Relaxed structures from a DFT study of interstitial Mg at the threading mixed (a+c) dislocation in GaN (P63mc)

They can include metastable forms and reference structures, such as a clean host or a free molecule. Learned potentials proposed many of the starting structures, and made any amorphous part.

The defect in the perfect supercell (Ga336MgN336), relaxed in r2SCAN:
673
Lattice="17.5099 -19.2996 0 20.6935 19.2996 0 0 0 10.3674" pbc="T T T"
Ga 17.509 -17.478 0.002
Ga 22.32 -14.708 0.008
Ga 14.313 -11.94 0.002
Ga 20.709 -11.938 0.003
Ga 15.905 -9.158 0.008
Ga 19.116 -9.157 0.008
Ga 17.51 -6.418 0.001
Ga 3.204 1.81 0.008
Ga 6.379 1.832 0
Ga 31.824 1.831 0
Ga 34.999 1.81 0.007
Ga 33.394 4.591 0.007
Ga 15.82 -14.761 0.098
Ga 19.199 -14.761 0.097
Ga 17.51 -11.834 0.098
N 11.133 -11.944 1.946
N 23.887 -11.943 1.947
N 9.545 -9.188 1.947
N 12.727 -9.185 1.947
N 22.294 -9.184 1.947
N 25.475 -9.187 1.947
N 7.956 -6.433 1.947
N 11.138 -6.429 1.948
N 23.883 -6.428 1.948
N 27.065 -6.431 1.947
N 30.246 -6.434 1.947
N 6.367 -3.679 1.948
N 9.549 -3.675 1.948
N 12.733 -3.673 1.948
N 15.918 -3.672 1.949
N 19.103 -3.672 1.949
N 22.288 -3.672 1.948
N 25.472 -3.673 1.947
N 28.654 -3.676 1.947
N 31.835 -3.68 1.947
N 1.592 -0.929 1.946
N 4.777 -0.924 1.95
N 7.96 -0.92 1.949
N 11.143 -0.918 1.948
N 14.327 -0.917 1.948
N 17.511 -0.916 1.948
N 20.694 -0.916 1.948
N 23.878 -0.917 1.947
N 27.06 -0.918 1.948
N 30.243 -0.921 1.948
N 33.425 -0.925 1.95
N 36.61 -0.929 1.946
N 9.554 1.838 1.949
N 12.737 1.839 1.948
N 15.919 1.839 1.947
N 19.102 1.839 1.947
N 22.285 1.839 1.947
N 25.467 1.838 1.947
N 28.649 1.838 1.949
N 11.147 4.596 1.948
N 14.329 4.595 1.947
N 17.511 4.595 1.947
N 20.693 4.595 1.947
N 23.875 4.595 1.947
N 27.056 4.595 1.948
N 30.238 4.595 1.95
N 9.558 7.354 1.948
N 12.739 7.352 1.947
N 15.92 7.351 1.946
N 19.102 7.35 1.946
N 22.283 7.351 1.946
N 25.464 7.351 1.947
N 28.645 7.353 1.947
N 11.147 10.11 1.947
N 14.329 10.107 1.946
N 17.51 10.106 1.946
N 20.692 10.106 1.946
N 23.875 10.107 1.946
N 27.056 10.109 1.947
N 15.918 12.862 1.946
N 19.101 12.861 1.946
N 22.284 12.861 1.946
N 25.467 12.863 1.947
N 17.509 15.616 1.947
N 20.693 15.616 1.946
N 23.877 15.617 1.947
N 17.509 -17.46 1.952
N 15.91 -14.709 2.006
N 19.11 -14.709 2.006
N 22.292 -14.708 1.958
N 14.328 -11.948 1.952
N 17.51 -11.937 2.007
N 20.693 -11.947 1.953
N 15.919 -9.182 1.958
N 19.101 -9.181 1.958
N 14.324 -6.427 1.95
N 17.51 -6.427 1.953
N 20.697 -6.427 1.95
N 3.19 1.835 1.958
N 6.372 1.836 1.953
N 31.832 1.835 1.952
N 35.013 1.835 1.958
N 7.966 4.596 1.95
N 33.422 4.59 1.957
Ga 14.298 -15.64 2.623
Ga 17.51 -15.639 2.623
Ga 20.722 -15.639 2.623
Ga 12.714 -12.868 2.58
Ga 15.905 -12.858 2.623
Ga 19.116 -12.858 2.623
Ga 22.306 -12.867 2.58
Ga 11.132 -10.104 2.587
Ga 14.318 -10.091 2.58
Ga 17.51 -10.076 2.624
Ga 20.703 -10.09 2.581
Ga 23.888 -10.103 2.587
Ga 27.068 -10.107 2.586
Ga 28.656 -7.352 2.586
Ga 9.546 -7.349 2.586
Ga 12.729 -7.341 2.587
Ga 15.915 -7.335 2.594
Ga 19.106 -7.334 2.594
Ga 22.292 -7.34 2.587
Ga 25.475 -7.347 2.586
Ga 4.777 -4.601 2.586
Ga 7.959 -4.596 2.587
Ga 11.141 -4.59 2.587
Ga 14.325 -4.586 2.588
Ga 17.511 -4.584 2.589
Ga 20.696 -4.585 2.588
Ga 23.88 -4.588 2.586
Ga 27.062 -4.593 2.586
Ga 30.243 -4.598 2.586
Ga 35.013 -1.85 2.586
Ga 3.189 -1.85 2.586
Ga 6.372 -1.843 2.588
Ga 9.553 -1.837 2.587
Ga 12.736 -1.834 2.587
Ga 15.919 -1.832 2.587
Ga 19.103 -1.832 2.587
Ga 22.286 -1.833 2.587
Ga 25.468 -1.835 2.586
Ga 28.649 -1.84 2.587
Ga 31.83 -1.845 2.588
Ga 1.603 0.902 2.58
Ga 4.788 0.908 2.594
Ga 7.967 0.916 2.589
Ga 11.147 0.92 2.587
Ga 14.329 0.921 2.587
Ga 17.511 0.922 2.587
Ga 20.693 0.922 2.586
Ga 23.875 0.921 2.586
Ga 27.056 0.919 2.587
Ga 30.236 0.914 2.589
Ga 33.415 0.907 2.594
Ga 36.6 0.902 2.58
Ga 6.384 3.672 2.594
Ga 9.56 3.675 2.588
Ga 12.74 3.676 2.587
Ga 15.921 3.677 2.586
Ga 19.102 3.677 2.586
Ga 22.283 3.676 2.586
Ga 25.464 3.675 2.586
Ga 28.643 3.674 2.588
Ga 31.82 3.671 2.594
Ga 7.973 6.434 2.587
Ga 11.151 6.433 2.586
Ga 14.33 6.432 2.586
Ga 17.511 6.432 2.586
Ga 20.692 6.432 2.586
Ga 23.873 6.432 2.586
Ga 27.053 6.432 2.586
Ga 30.231 6.433 2.586
Ga 12.739 9.19 2.586
Ga 15.919 9.188 2.586
Ga 19.101 9.187 2.585
Ga 22.283 9.187 2.585
Ga 25.465 9.188 2.586
Ga 28.645 9.191 2.586
Ga 14.327 11.944 2.586
Ga 17.509 11.942 2.585
Ga 20.692 11.942 2.585
Ga 23.876 11.943 2.586
Ga 27.058 11.946 2.586
Ga 15.915 14.697 2.586
Ga 19.1 14.695 2.586
Ga 22.285 14.696 2.586
Ga 20.693 17.448 2.586
N 12.71 -12.87 4.53
N 22.31 -12.869 4.531
N 11.135 -10.105 4.54
N 14.317 -10.087 4.531
N 20.703 -10.086 4.531
N 23.886 -10.104 4.54
N 27.067 -10.108 4.539
N 28.655 -7.352 4.538
N 9.548 -7.349 4.539
N 12.73 -7.341 4.539
N 15.917 -7.346 4.547
N 19.104 -7.345 4.547
N 22.291 -7.34 4.539
N 25.473 -7.348 4.539
N 4.778 -4.601 4.538
N 7.959 -4.595 4.539
N 11.141 -4.589 4.539
N 14.326 -4.589 4.541
N 17.511 -4.589 4.542
N 20.695 -4.588 4.541
N 23.88 -4.588 4.539
N 27.062 -4.593 4.539
N 30.243 -4.597 4.539
N 3.19 -1.849 4.538
N 6.371 -1.84 4.541
N 9.552 -1.836 4.54
N 12.736 -1.835 4.54
N 15.919 -1.834 4.54
N 19.102 -1.834 4.54
N 22.286 -1.834 4.539
N 25.469 -1.835 4.539
N 28.65 -1.838 4.539
N 31.832 -1.842 4.54
N 35.012 -1.85 4.538
N 1.606 0.9 4.53
N 4.78 0.916 4.547
N 7.963 0.919 4.542
N 11.146 0.92 4.54
N 14.328 0.921 4.539
N 17.511 0.921 4.539
N 20.693 0.921 4.539
N 23.876 0.921 4.539
N 27.058 0.919 4.54
N 30.24 0.917 4.541
N 33.423 0.915 4.546
N 36.596 0.899 4.53
N 6.373 3.675 4.547
N 9.557 3.675 4.541
N 12.738 3.676 4.539
N 15.92 3.676 4.539
N 19.102 3.676 4.539
N 22.283 3.676 4.539
N 25.465 3.676 4.539
N 28.647 3.675 4.54
N 31.83 3.674 4.546
N 7.973 6.433 4.539
N 11.15 6.432 4.539
N 14.33 6.432 4.538
N 17.511 6.432 4.538
N 20.692 6.432 4.538
N 23.873 6.432 4.538
N 27.053 6.432 4.538
N 30.231 6.432 4.538
N 12.738 9.189 4.538
N 15.919 9.188 4.538
N 19.101 9.187 4.538
N 22.284 9.188 4.538
N 25.466 9.188 4.538
N 28.647 9.19 4.538
N 14.326 11.944 4.538
N 17.509 11.943 4.538
N 20.693 11.943 4.538
N 23.876 11.944 4.538
N 27.06 11.946 4.538
N 15.914 14.698 4.538
N 19.1 14.697 4.538
N 22.286 14.698 4.538
N 20.693 17.452 4.539
N 14.323 -15.626 4.573
N 17.51 -15.639 4.583
N 20.696 -15.625 4.574
N 15.905 -12.859 4.583
N 19.115 -12.858 4.583
N 17.511 -10.105 4.574
Ga 17.509 -17.523 5.13
Ga 14.274 -11.917 5.13
Ga 20.746 -11.916 5.13
Ga 15.911 -14.708 5.195
Ga 19.108 -14.707 5.196
Ga 22.302 -14.703 5.188
Ga 11.117 -11.941 5.175
Ga 17.51 -11.94 5.195
Ga 23.903 -11.94 5.175
Ga 9.539 -9.185 5.177
Ga 12.716 -9.172 5.175
Ga 15.909 -9.176 5.188
Ga 19.111 -9.175 5.188
Ga 22.304 -9.171 5.175
Ga 25.482 -9.183 5.177
Ga 7.954 -6.432 5.178
Ga 11.134 -6.423 5.178
Ga 14.321 -6.423 5.18
Ga 17.51 -6.422 5.183
Ga 20.7 -6.422 5.18
Ga 23.886 -6.422 5.178
Ga 27.067 -6.429 5.178
Ga 30.246 -6.435 5.178
Ga 6.368 -3.68 5.178
Ga 9.549 -3.673 5.178
Ga 12.733 -3.67 5.179
Ga 15.918 -3.669 5.18
Ga 19.103 -3.669 5.18
Ga 22.288 -3.669 5.179
Ga 25.472 -3.671 5.178
Ga 28.653 -3.676 5.178
Ga 31.834 -3.682 5.178
Ga 1.598 -0.944 5.175
Ga 4.78 -0.928 5.18
Ga 7.962 -0.92 5.179
Ga 11.144 -0.917 5.179
Ga 14.327 -0.916 5.179
Ga 17.511 -0.915 5.179
Ga 20.694 -0.915 5.178
Ga 23.877 -0.916 5.178
Ga 27.059 -0.918 5.178
Ga 30.24 -0.922 5.179
Ga 33.422 -0.93 5.18
Ga 36.604 -0.945 5.175
Ga 3.191 1.823 5.188
Ga 6.375 1.834 5.182
Ga 9.557 1.838 5.18
Ga 12.738 1.839 5.179
Ga 15.92 1.84 5.178
Ga 19.102 1.84 5.178
Ga 22.284 1.839 5.178
Ga 25.466 1.838 5.178
Ga 28.647 1.837 5.179
Ga 31.827 1.833 5.182
Ga 35.012 1.822 5.187
Ga 7.971 4.596 5.18
Ga 11.15 4.595 5.179
Ga 14.33 4.595 5.178
Ga 17.511 4.595 5.178
Ga 20.692 4.595 5.178
Ga 23.873 4.595 5.178
Ga 27.053 4.595 5.178
Ga 30.232 4.595 5.18
Ga 33.411 4.596 5.187
Ga 19.101 7.35 5.177
Ga 9.565 7.355 5.178
Ga 12.742 7.352 5.178
Ga 15.921 7.351 5.178
Ga 22.282 7.35 5.177
Ga 25.462 7.351 5.178
Ga 28.639 7.354 5.177
Ga 11.15 10.111 5.178
Ga 14.329 10.107 5.177
Ga 17.51 10.105 5.177
Ga 20.692 10.105 5.177
Ga 23.874 10.106 5.177
Ga 27.054 10.109 5.177
Ga 15.917 12.86 5.177
Ga 19.1 12.858 5.177
Ga 22.284 12.858 5.177
Ga 25.467 12.861 5.177
Ga 17.505 15.609 5.177
Ga 20.693 15.608 5.177
Ga 23.88 15.611 5.177
N 17.509 -17.611 7.086
N 22.284 -14.699 7.143
N 11.105 -11.939 7.129
N 14.196 -11.873 7.087
N 20.824 -11.871 7.087
N 23.915 -11.937 7.129
N 9.538 -9.184 7.13
N 12.708 -9.163 7.13
N 15.915 -9.193 7.144
N 19.105 -9.193 7.144
N 22.313 -9.161 7.13
N 25.483 -9.182 7.13
N 7.953 -6.431 7.13
N 11.132 -6.421 7.131
N 14.324 -6.428 7.134
N 17.51 -6.429 7.136
N 20.697 -6.427 7.134
N 23.889 -6.42 7.13
N 27.067 -6.429 7.13
N 30.247 -6.434 7.13
N 6.366 -3.678 7.131
N 9.547 -3.672 7.131
N 12.733 -3.672 7.132
N 15.918 -3.672 7.133
N 19.102 -3.672 7.133
N 22.288 -3.671 7.132
N 25.473 -3.67 7.131
N 28.654 -3.675 7.131
N 31.836 -3.68 7.131
N 1.602 -0.956 7.129
N 36.6 -0.956 7.129
N 4.776 -0.923 7.133
N 7.96 -0.918 7.132
N 11.143 -0.917 7.132
N 14.327 -0.917 7.132
N 17.51 -0.916 7.132
N 20.694 -0.916 7.131
N 23.878 -0.917 7.131
N 27.061 -0.917 7.131
N 30.243 -0.92 7.132
N 33.426 -0.924 7.133
N 3.178 1.837 7.143
N 6.369 1.838 7.135
N 9.554 1.838 7.133
N 12.737 1.839 7.131
N 15.919 1.839 7.131
N 19.102 1.839 7.131
N 22.285 1.839 7.131
N 25.467 1.838 7.131
N 28.65 1.837 7.132
N 31.833 1.836 7.135
N 35.024 1.836 7.143
N 7.965 4.596 7.134
N 11.148 4.595 7.132
N 14.329 4.595 7.131
N 17.511 4.595 7.13
N 20.693 4.594 7.13
N 23.874 4.594 7.13
N 27.056 4.595 7.131
N 30.239 4.595 7.133
N 33.429 4.599 7.143
N 19.101 7.35 7.13
N 9.568 7.356 7.13
N 12.742 7.352 7.13
N 15.921 7.351 7.13
N 22.282 7.35 7.13
N 25.461 7.351 7.13
N 28.636 7.354 7.13
N 11.15 10.111 7.13
N 14.329 10.107 7.13
N 17.51 10.105 7.13
N 20.692 10.105 7.13
N 23.874 10.106 7.13
N 27.054 10.109 7.13
N 15.917 12.859 7.13
N 19.101 12.858 7.13
N 22.284 12.858 7.13
N 25.467 12.861 7.13
N 17.505 15.607 7.13
N 20.693 15.607 7.13
N 23.88 15.608 7.13
N 15.956 -14.682 7.19
N 19.063 -14.682 7.194
N 17.51 -11.991 7.193
Ga 17.51 -15.859 7.643
Ga 15.714 -12.749 7.644
Ga 19.307 -12.747 7.644
Ga 14.315 -15.631 7.789
Ga 20.705 -15.63 7.791
Ga 12.661 -12.866 7.779
Ga 22.36 -12.865 7.779
Ga 11.122 -10.098 7.769
Ga 17.51 -10.095 7.79
Ga 23.899 -10.096 7.769
Ga 27.073 -10.106 7.77
Ga 14.289 -10.046 7.779
Ga 20.732 -10.044 7.779
Ga 28.657 -7.351 7.769
Ga 9.543 -7.346 7.77
Ga 12.72 -7.327 7.772
Ga 15.917 -7.336 7.774
Ga 19.104 -7.336 7.774
Ga 22.301 -7.326 7.772
Ga 25.478 -7.344 7.77
Ga 4.779 -4.605 7.77
Ga 7.958 -4.594 7.77
Ga 11.139 -4.585 7.771
Ga 14.325 -4.585 7.771
Ga 17.511 -4.585 7.773
Ga 20.696 -4.585 7.771
Ga 23.883 -4.583 7.771
Ga 27.063 -4.592 7.77
Ga 30.243 -4.598 7.77
Ga 3.197 -1.863 7.772
Ga 35.005 -1.865 7.772
Ga 6.373 -1.842 7.771
Ga 9.553 -1.836 7.771
Ga 12.736 -1.834 7.771
Ga 15.919 -1.832 7.771
Ga 19.102 -1.832 7.771
Ga 22.286 -1.833 7.77
Ga 25.469 -1.834 7.77
Ga 28.65 -1.839 7.77
Ga 31.83 -1.845 7.771
Ga 1.627 0.855 7.779
Ga 4.787 0.911 7.774
Ga 7.966 0.917 7.773
Ga 11.147 0.92 7.771
Ga 14.329 0.921 7.77
Ga 17.511 0.922 7.77
Ga 20.693 0.922 7.77
Ga 23.875 0.921 7.77
Ga 27.056 0.919 7.771
Ga 30.236 0.915 7.772
Ga 33.415 0.909 7.774
Ga 36.575 0.855 7.779
Ga 6.382 3.671 7.774
Ga 9.561 3.674 7.771
Ga 12.74 3.676 7.77
Ga 15.921 3.676 7.77
Ga 19.102 3.676 7.77
Ga 22.283 3.676 7.77
Ga 25.463 3.675 7.77
Ga 28.643 3.673 7.771
Ga 31.821 3.67 7.774
Ga 7.989 6.434 7.772
Ga 11.156 6.433 7.771
Ga 14.332 6.432 7.77
Ga 17.511 6.432 7.769
Ga 20.692 6.431 7.769
Ga 23.871 6.431 7.77
Ga 27.047 6.432 7.77
Ga 30.214 6.433 7.772
Ga 12.74 9.189 7.769
Ga 15.92 9.187 7.769
Ga 19.101 9.186 7.769
Ga 22.283 9.187 7.769
Ga 25.463 9.188 7.769
Ga 28.641 9.192 7.77
Ga 14.326 11.943 7.769
Ga 17.509 11.941 7.769
Ga 20.692 11.94 7.769
Ga 23.876 11.941 7.769
Ga 27.058 11.945 7.77
Ga 15.912 14.693 7.77
Ga 19.099 14.691 7.769
Ga 22.286 14.692 7.769
Ga 20.693 17.436 7.769
Mg 17.512 -13.784 8.755
N 14.295 -15.642 9.741
N 17.51 -15.596 9.702
N 20.726 -15.642 9.742
N 12.733 -12.868 9.729
N 15.943 -12.88 9.703
N 19.078 -12.88 9.704
N 22.288 -12.867 9.729
N 11.138 -10.107 9.722
N 14.327 -10.107 9.729
N 17.511 -10.071 9.742
N 20.694 -10.106 9.729
N 23.883 -10.105 9.722
N 27.066 -10.108 9.723
N 9.549 -7.35 9.723
N 28.654 -7.352 9.722
N 12.732 -7.346 9.725
N 15.915 -7.337 9.727
N 19.106 -7.337 9.727
N 22.289 -7.345 9.725
N 25.472 -7.349 9.723
N 4.777 -4.599 9.723
N 7.96 -4.596 9.723
N 11.142 -4.591 9.724
N 14.325 -4.587 9.724
N 17.511 -4.587 9.725
N 20.696 -4.586 9.724
N 23.879 -4.59 9.723
N 27.061 -4.594 9.723
N 30.243 -4.598 9.723
N 3.187 -1.844 9.725
N 6.372 -1.842 9.724
N 9.553 -1.837 9.724
N 12.736 -1.834 9.723
N 15.919 -1.834 9.724
N 19.102 -1.833 9.723
N 22.286 -1.833 9.723
N 25.468 -1.836 9.723
N 28.65 -1.839 9.723
N 31.831 -1.844 9.723
N 35.016 -1.845 9.724
N 1.593 0.918 9.729
N 4.786 0.909 9.726
N 7.965 0.917 9.725
N 11.146 0.92 9.724
N 14.328 0.921 9.723
N 17.511 0.921 9.723
N 20.693 0.921 9.723
N 23.875 0.921 9.723
N 27.057 0.919 9.723
N 30.238 0.916 9.725
N 33.417 0.909 9.726
N 36.609 0.918 9.728
N 6.382 3.673 9.726
N 9.559 3.675 9.724
N 12.739 3.676 9.723
N 15.92 3.676 9.723
N 19.102 3.676 9.722
N 22.283 3.676 9.722
N 25.465 3.676 9.723
N 28.645 3.675 9.724
N 31.822 3.672 9.726
N 7.967 6.433 9.725
N 11.148 6.433 9.723
N 14.329 6.432 9.723
N 17.511 6.432 9.722
N 20.692 6.432 9.722
N 23.874 6.432 9.722
N 27.055 6.432 9.723
N 30.237 6.432 9.725
N 12.737 9.189 9.722
N 15.919 9.188 9.722
N 19.101 9.188 9.722
N 22.284 9.188 9.722
N 25.466 9.189 9.722
N 28.648 9.19 9.723
N 14.326 11.945 9.722
N 17.509 11.943 9.722
N 20.693 11.943 9.722
N 23.876 11.944 9.722
N 27.06 11.946 9.722
N 15.915 14.699 9.723
N 19.1 14.699 9.722
N 22.286 14.699 9.722
N 20.693 17.455 9.721
Ga 11.126 -11.94 10.365
Ga 23.895 -11.939 10.365
Ga 9.541 -9.186 10.362
Ga 12.72 -9.18 10.365
Ga 22.301 -9.179 10.365
Ga 25.48 -9.184 10.362
Ga 7.955 -6.433 10.362
Ga 11.136 -6.426 10.363
Ga 14.319 -6.419 10.365
Ga 20.701 -6.418 10.365
Ga 23.885 -6.425 10.363
Ga 27.066 -6.43 10.362
Ga 30.246 -6.435 10.361
Ga 6.368 -3.681 10.362
Ga 9.55 -3.674 10.363
Ga 12.732 -3.669 10.363
Ga 15.918 -3.668 10.364
Ga 19.104 -3.668 10.364
Ga 22.289 -3.668 10.363
Ga 25.472 -3.672 10.362
Ga 28.653 -3.677 10.362
Ga 31.833 -3.683 10.362
Ga 1.593 -0.938 10.364
Ga 4.783 -0.932 10.365
Ga 7.963 -0.922 10.364
Ga 11.145 -0.917 10.363
Ga 14.327 -0.915 10.363
Ga 17.511 -0.914 10.363
Ga 20.694 -0.915 10.362
Ga 23.877 -0.916 10.362
Ga 27.059 -0.919 10.362
Ga 30.239 -0.923 10.363
Ga 33.42 -0.933 10.365
Ga 36.609 -0.938 10.364
Ga 9.558 1.837 10.364
Ga 12.738 1.839 10.362
Ga 15.92 1.84 10.362
Ga 19.102 1.84 10.362
Ga 22.284 1.84 10.362
Ga 25.465 1.839 10.362
Ga 28.645 1.836 10.363
Ga 7.975 4.595 10.365
Ga 11.151 4.596 10.363
Ga 14.33 4.595 10.362
Ga 17.511 4.595 10.361
Ga 20.692 4.595 10.361
Ga 23.873 4.595 10.362
Ga 27.052 4.595 10.362
Ga 30.228 4.594 10.365
Ga 9.562 7.355 10.363
Ga 12.741 7.352 10.362
Ga 15.921 7.351 10.361
Ga 19.102 7.35 10.361
Ga 22.282 7.35 10.361
Ga 25.463 7.351 10.362
Ga 28.642 7.354 10.363
Ga 11.149 10.111 10.361
Ga 14.329 10.107 10.361
Ga 17.51 10.105 10.361
Ga 20.692 10.105 10.361
Ga 23.874 10.106 10.361
Ga 27.055 10.109 10.362
Ga 15.918 12.86 10.361
Ga 19.101 12.859 10.361
Ga 22.284 12.859 10.361
Ga 25.467 12.862 10.362
Ga 17.507 15.612 10.362
Ga 20.693 15.611 10.361
Ga 23.878 15.613 10.363
